Relaxed structures from a DFT study of CH2COH adsorbed on Rh(111)

They can include metastable forms and reference structures, such as a clean host or a free molecule. Learned potentials proposed many of the starting structures, and made any amorphous part.

A slab (C2H3ORh64), relaxed in rev-vdW-DF2 with the first 32 atoms held:
70
Lattice="10.7803 0 0 -5.3901 9.336 0 0 0 22.5" pbc="T T F"
Rh 0 1.556 6
Rh 2.695 1.556 6
Rh 5.39 1.556 6
Rh 8.085 1.556 6
Rh -1.347 3.89 6
Rh 1.347 3.89 6
Rh 4.043 3.89 6
Rh 6.738 3.89 6
Rh -2.695 6.224 6
Rh 0 6.224 6
Rh 2.695 6.224 6
Rh 5.39 6.224 6
Rh -4.043 8.558 6
Rh -1.348 8.558 6
Rh 1.348 8.558 6
Rh 4.043 8.558 6
Rh 1.347 0.778 8.2
Rh 4.043 0.778 8.2
Rh 6.738 0.778 8.2
Rh 9.433 0.778 8.2
Rh 0 3.112 8.2
Rh 2.695 3.112 8.2
Rh 5.39 3.112 8.2
Rh 8.085 3.112 8.2
Rh -1.347 5.446 8.2
Rh 1.347 5.446 8.2
Rh 4.043 5.446 8.2
Rh 6.738 5.446 8.2
Rh -2.695 7.78 8.2
Rh 0 7.78 8.2
Rh 2.695 7.78 8.2
Rh 5.39 7.78 8.2
Rh -0.002 0.006 10.374
Rh 2.692 0 10.367
Rh 5.387 0.005 10.367
Rh 8.085 0.013 10.367
Rh 1.34 2.341 10.366
Rh 4.04 2.34 10.363
Rh 6.74 2.345 10.372
Rh 9.424 2.346 10.366
Rh -0.014 4.672 10.366
Rh 2.692 4.673 10.37
Rh 5.397 4.672 10.37
Rh 8.081 4.673 10.385
Rh -1.355 6.996 10.37
Rh 1.346 7.008 10.356
Rh 4.049 7.004 10.367
Rh 6.738 6.996 10.366
Rh 8.08 1.547 12.525
Rh -0.011 1.577 12.534
Rh 2.684 1.559 12.529
Rh 5.375 1.552 12.53
Rh 1.342 3.899 12.537
Rh 4.021 3.891 12.53
Rh 2.692 6.237 12.53
Rh 5.368 6.239 12.526
Rh 0.039 6.254 12.508
Rh -4.035 8.553 12.533
Rh -1.353 8.567 12.537
Rh 1.349 8.566 12.53
Rh 4.042 8.569 12.532
Rh 6.686 3.872 12.607
Rh -1.343 3.909 12.655
Rh -2.686 6.232 12.655
C -2.237 4.939 14.211
C 7.298 4.231 14.561
H -0.694 5.836 14.916
H 7.458 3.275 15.087
H 6.561 4.856 15.092
O -1.498 5.378 15.26

A slab (C2H3ORh64), relaxed in rev-vdW-DF2 with the first 32 atoms held:
70
Lattice="10.7803 0 0 -5.3901 9.336 0 0 0 22.5" pbc="T T F"
Rh 0 1.556 6
Rh 2.695 1.556 6
Rh 5.39 1.556 6
Rh 8.085 1.556 6
Rh -1.347 3.89 6
Rh 1.347 3.89 6
Rh 4.043 3.89 6
Rh 6.738 3.89 6
Rh -2.695 6.224 6
Rh 0 6.224 6
Rh 2.695 6.224 6
Rh 5.39 6.224 6
Rh -4.043 8.558 6
Rh -1.348 8.558 6
Rh 1.348 8.558 6
Rh 4.043 8.558 6
Rh 1.347 0.778 8.2
Rh 4.043 0.778 8.2
Rh 6.738 0.778 8.2
Rh 9.433 0.778 8.2
Rh 0 3.112 8.2
Rh 2.695 3.112 8.2
Rh 5.39 3.112 8.2
Rh 8.085 3.112 8.2
Rh -1.347 5.446 8.2
Rh 1.347 5.446 8.2
Rh 4.043 5.446 8.2
Rh 6.738 5.446 8.2
Rh -2.695 7.78 8.2
Rh 0 7.78 8.2
Rh 2.695 7.78 8.2
Rh 5.39 7.78 8.2
Rh 2.692 0.021 10.391
Rh 5.384 0.012 10.372
Rh 8.076 0.005 10.363
Rh 10.774 0.006 10.365
Rh 1.347 2.338 10.366
Rh 4.046 2.341 10.37
Rh 6.728 2.335 10.365
Rh 9.424 2.338 10.365
Rh 0.005 4.672 10.361
Rh 2.698 4.667 10.372
Rh 5.37 4.662 10.382
Rh 8.072 4.67 10.36
Rh -1.351 7.017 10.363
Rh 1.342 7.011 10.372
Rh 4.035 7.002 10.368
Rh 6.726 7.006 10.365
Rh -0.031 1.561 12.528
Rh 8.092 1.56 12.535
Rh -1.358 3.903 12.526
Rh 1.299 3.923 12.521
Rh 6.765 3.922 12.509
Rh -2.699 6.233 12.527
Rh -0.011 6.235 12.529
Rh 2.691 6.232 12.536
Rh 5.374 6.23 12.533
Rh -1.352 8.55 12.529
Rh -4.059 8.551 12.53
Rh 1.343 8.566 12.537
Rh 4.035 8.56 12.53
Rh 2.655 1.548 12.568
Rh 5.416 1.542 12.64
Rh 4.026 3.877 12.662
C 4.893 2.503 14.278
H 2.837 1.768 14.44
C 3.481 2.725 14.412
H 6.628 2.795 14.999
H 3.103 3.381 15.208
O 5.692 2.884 15.291

A slab (C2H3ORh64), relaxed in rev-vdW-DF2 with the first 32 atoms held:
70
Lattice="10.7803 0 0 -5.3901 9.336 0 0 0 22.5" pbc="T T F"
Rh 0 1.556 6
Rh 2.695 1.556 6
Rh 5.39 1.556 6
Rh 8.085 1.556 6
Rh -1.347 3.89 6
Rh 1.347 3.89 6
Rh 4.043 3.89 6
Rh 6.738 3.89 6
Rh -2.695 6.224 6
Rh 0 6.224 6
Rh 2.695 6.224 6
Rh 5.39 6.224 6
Rh -4.043 8.558 6
Rh -1.348 8.558 6
Rh 1.348 8.558 6
Rh 4.043 8.558 6
Rh 1.347 0.778 8.2
Rh 4.043 0.778 8.2
Rh 6.738 0.778 8.2
Rh 9.433 0.778 8.2
Rh 0 3.112 8.2
Rh 2.695 3.112 8.2
Rh 5.39 3.112 8.2
Rh 8.085 3.112 8.2
Rh -1.347 5.446 8.2
Rh 1.347 5.446 8.2
Rh 4.043 5.446 8.2
Rh 6.738 5.446 8.2
Rh -2.695 7.78 8.2
Rh 0 7.78 8.2
Rh 2.695 7.78 8.2
Rh 5.39 7.78 8.2
Rh 2.694 0 10.373
Rh 5.394 0.001 10.372
Rh 1.342 2.329 10.363
Rh 4.049 2.329 10.361
Rh 6.75 2.327 10.387
Rh 9.428 2.334 10.369
Rh -2.697 4.672 10.363
Rh -0.003 4.673 10.364
Rh 2.694 4.677 10.359
Rh 5.389 4.675 10.368
Rh -1.348 7.006 10.365
Rh 1.346 7.01 10.368
Rh 4.041 7.023 10.377
Rh 6.731 7.009 10.365
Rh 2.687 9.331 10.371
Rh 5.378 9.334 10.37
Rh 0.035 1.579 12.517
Rh 2.695 1.561 12.529
Rh 5.368 1.567 12.532
Rh -1.344 3.915 12.53
Rh 1.348 3.892 12.527
Rh 4.04 3.89 12.527
Rh 6.729 3.91 12.528
Rh -2.704 6.231 12.53
Rh -0.016 6.219 12.534
Rh 2.699 6.181 12.508
Rh 5.387 6.236 12.536
Rh -4.05 8.559 12.537
Rh -1.355 8.557 12.536
Rh 8.078 1.597 12.577
Rh 1.308 8.543 12.642
Rh 4.025 8.576 12.664
C 2.412 8.512 14.273
C 8.676 0.308 14.401
H 8.142 1.335 14.438
H 1.818 6.86 15.001
H 9.438 0.327 15.193
O 2.352 7.635 15.29

A slab (C2H3ORh64), relaxed in rev-vdW-DF2 with the first 32 atoms held:
70
Lattice="10.7803 0 0 -5.3901 9.336 0 0 0 22.5" pbc="T T F"
Rh 0 1.556 6
Rh 2.695 1.556 6
Rh 5.39 1.556 6
Rh 8.085 1.556 6
Rh -1.347 3.89 6
Rh 1.347 3.89 6
Rh 4.043 3.89 6
Rh 6.738 3.89 6
Rh -2.695 6.224 6
Rh 0 6.224 6
Rh 2.695 6.224 6
Rh 5.39 6.224 6
Rh -4.043 8.558 6
Rh -1.348 8.558 6
Rh 1.348 8.558 6
Rh 4.043 8.558 6
Rh 1.347 0.778 8.2
Rh 4.043 0.778 8.2
Rh 6.738 0.778 8.2
Rh 9.433 0.778 8.2
Rh 0 3.112 8.2
Rh 2.695 3.112 8.2
Rh 5.39 3.112 8.2
Rh 8.085 3.112 8.2
Rh -1.347 5.446 8.2
Rh 1.347 5.446 8.2
Rh 4.043 5.446 8.2
Rh 6.738 5.446 8.2
Rh -2.695 7.78 8.2
Rh 0 7.78 8.2
Rh 2.695 7.78 8.2
Rh 5.39 7.78 8.2
Rh -0.004 0.021 10.394
Rh 2.684 0.004 10.36
Rh 5.383 0.001 10.362
Rh 8.081 0.004 10.362
Rh -1.346 2.334 10.366
Rh 1.338 2.342 10.369
Rh 4.031 2.338 10.362
Rh 6.734 2.337 10.362
Rh -2.687 4.664 10.385
Rh -0.001 4.663 10.372
Rh 2.686 4.667 10.368
Rh 5.381 4.675 10.359
Rh -1.352 6.999 10.368
Rh 1.339 6.997 10.366
Rh 4.034 7.007 10.368
Rh 6.728 7.007 10.367
Rh 2.728 1.527 12.518
Rh 8.038 1.539 12.524
Rh 5.38 1.558 12.527
Rh 4.036 3.894 12.527
Rh 6.696 3.899 12.528
Rh -2.717 6.237 12.531
Rh -0.012 6.242 12.534
Rh 2.678 6.221 12.534
Rh 5.374 6.231 12.53
Rh -4.056 8.568 12.536
Rh -1.36 8.553 12.528
Rh 1.335 8.555 12.526
Rh 4.029 8.561 12.533
Rh -1.419 3.901 12.568
Rh 1.363 3.903 12.636
Rh -0.028 1.563 12.673
C 0.853 2.948 14.281
C -0.554 2.72 14.423
H -1.196 3.674 14.445
H 2.597 2.663 14.978
H -0.931 2.06 15.216
O 1.665 2.56 15.278

A slab (C2H3ORh64), relaxed in rev-vdW-DF2 with the first 32 atoms held:
70
Lattice="10.7803 0 0 -5.3901 9.336 0 0 0 22.5" pbc="T T F"
Rh 0 1.556 6
Rh 2.695 1.556 6
Rh 5.39 1.556 6
Rh 8.085 1.556 6
Rh -1.347 3.89 6
Rh 1.347 3.89 6
Rh 4.043 3.89 6
Rh 6.738 3.89 6
Rh -2.695 6.224 6
Rh 0 6.224 6
Rh 2.695 6.224 6
Rh 5.39 6.224 6
Rh -4.043 8.558 6
Rh -1.348 8.558 6
Rh 1.348 8.558 6
Rh 4.043 8.558 6
Rh 1.347 0.778 8.2
Rh 4.043 0.778 8.2
Rh 6.738 0.778 8.2
Rh 9.433 0.778 8.2
Rh 0 3.112 8.2
Rh 2.695 3.112 8.2
Rh 5.39 3.112 8.2
Rh 8.085 3.112 8.2
Rh -1.347 5.446 8.2
Rh 1.347 5.446 8.2
Rh 4.043 5.446 8.2
Rh 6.738 5.446 8.2
Rh -2.695 7.78 8.2
Rh 0 7.78 8.2
Rh 2.695 7.78 8.2
Rh 5.39 7.78 8.2
Rh 2.697 0.001 10.369
Rh 5.38 0.01 10.37
Rh 8.072 0 10.369
Rh 10.777 0.003 10.364
Rh 1.349 2.334 10.358
Rh 4.042 2.328 10.368
Rh 6.724 2.33 10.376
Rh 9.417 2.339 10.359
Rh -0.012 4.677 10.359
Rh 2.689 4.669 10.366
Rh 5.384 4.666 10.366
Rh 8.074 4.675 10.371
Rh -4.045 7.006 10.363
Rh -1.353 7.024 10.397
Rh 1.337 7.017 10.381
Rh 4.037 7.003 10.362
Rh -0.021 1.567 12.526
Rh 2.639 1.591 12.508
Rh 8.093 1.568 12.519
Rh -1.359 3.894 12.528
Rh 1.329 3.899 12.528
Rh 4.032 3.894 12.536
Rh 6.717 3.882 12.538
Rh -2.71 6.221 12.536
Rh -0.008 6.207 12.529
Rh 2.695 6.207 12.528
Rh 5.382 6.221 12.528
Rh -4.074 8.556 12.527
Rh 4.052 8.562 12.523
Rh 1.395 8.527 12.55
Rh 5.375 1.566 12.653
Rh -1.384 8.548 12.664
C 5.078 0.328 14.197
O 0.854 9.07 14.709
C -1.559 9.245 14.724
H 3.011 0.631 14.818
H 0.625 8.318 15.301
H -1.588 8.435 15.467
